Relaxed point defects in GaCuBe2Te4 (Pmn21)

Each is one defect in a periodic cell, named by the atoms that it adds and removes. Nearby atoms may have rearranged, and its site needn't be the most stable one. Unless it was free, the lattice is the bulk crystal's, which may come from another functional.

One interstitial H atom (Be12Cu6Ga6HTe24, charge +1), loosely relaxed in r2SCAN+rVV10:
49
Lattice="0 7.0819 -6.7704 8.1957 0 -6.7704 -8.1957 -7.0819 -6.7704" pbc="T T T"
Te -0.001 1.231 -17.664
Cu 0.011 -1.182 -16.877
Be 2.038 2.345 -16.921
Te 2.106 2.362 -14.466
Te -4.078 -1.307 -14.285
Te 0.024 -1.324 -14.336
Be 2.078 -2.456 -13.553
Be -2.035 -2.447 -13.573
Ga -0.005 -5.914 -13.52
Cu -4.099 1.113 -13.496
Cu 4.088 1.113 -13.477
Ga -0.008 1.17 -13.537
Be 6.181 4.657 -13.533
Te -6.197 -2.452 -11.068
Te -2.052 -2.499 -11.097
Te 2.082 -2.491 -11.082
Te 2.028 4.634 -11.063
Te 6.225 4.632 -11.07
Te -4.109 -5.827 -10.952
Te -4.109 1.239 -10.966
Te 4.093 1.26 -10.954
Te 0.001 1.315 -10.902
Cu 0.001 -1.169 -10.665
Be -6.148 -4.698 -10.14
Be -2.053 -4.736 -10.145
Ga -4.114 -1.225 -10.125
Ga 4.123 -1.199 -10.105
Be -2.09 2.369 -10.132
Be 2.063 2.388 -10.143
Be 6.14 2.388 -10.147
Ga 4.134 5.864 -10.135
H -0.206 -1.355 -9.017
Te -6.094 -4.707 -7.684
Te -2.119 -4.708 -7.686
Te -2.148 2.397 -7.677
Te 2.132 2.4 -7.685
Te 6.087 2.379 -7.691
Te 0.026 5.766 -7.583
Te -4.088 -1.306 -7.5
Te 4.129 -1.292 -7.489
Te 0.009 -1.317 -7.256
Be 2.076 4.66 -6.765
Be -2.117 -2.497 -6.704
Be 2.161 -2.499 -6.749
Cu 4.111 1.133 -6.706
Ga -0.005 1.325 -6.713
Te -1.994 -2.463 -4.255
Te 0.004 1.247 -4.103
Cu 0.018 -1.184 -3.36

One interstitial H atom (Be12Cu6Ga6HTe24, charge -1), loosely relaxed in r2SCAN+rVV10:
49
Lattice="0 7.0819 -6.7704 8.1957 0 -6.7704 -8.1957 -7.0819 -6.7704" pbc="T T T"
Te -0.03 1.241 -17.616
Cu -0.017 -1.18 -16.917
Be 1.992 2.437 -16.941
Te 2.071 2.456 -14.472
Te 0.122 -1.249 -14.388
Te -4.085 -1.291 -14.267
Be 2.15 -2.353 -13.6
Be 6.184 4.753 -13.559
Ga -0.047 -5.603 -13.467
Cu -4.148 1.13 -13.519
Ga -0.022 1.212 -13.531
Cu 4.084 1.207 -13.524
Be -1.217 -2.901 -13.242
H -0.151 -3.645 -12.723
Te -6.209 -2.404 -11.125
Te 1.985 -2.393 -11.127
Te 1.972 4.691 -11.081
Te 6.149 4.698 -11.09
Te -4.115 -5.782 -10.986
Te -1.984 -2.418 -11.009
Te -4.15 1.309 -10.976
Te 4.05 1.296 -10.99
Te -0.026 1.284 -10.902
Be -6.158 -4.645 -10.199
Ga -4.112 -1.181 -10.176
Be -2.09 2.433 -10.176
Be 2.008 2.439 -10.171
Be 6.106 2.438 -10.211
Be -2.068 -4.664 -10.115
Ga 4.066 -1.185 -10.15
Cu 0.011 -1.131 -10.102
Ga 4.046 5.927 -10.063
Te 5.985 2.404 -7.778
Te -2.142 -4.657 -7.662
Te -6.068 -4.613 -7.746
Te -2.134 2.482 -7.711
Te 2.047 2.469 -7.713
Te 0.025 -1.251 -7.565
Te 4.087 -1.257 -7.522
Te -4.021 -1.218 -7.535
Te -0.009 5.925 -7.537
Be -2.01 -2.388 -6.777
Be 2.059 -2.381 -6.764
Ga -0.036 1.25 -6.768
Be 2.024 4.77 -6.841
Cu 4.021 1.167 -6.748
Te -1.999 -2.39 -4.303
Te -0.02 1.296 -4.142
Cu -0.015 -1.118 -3.305
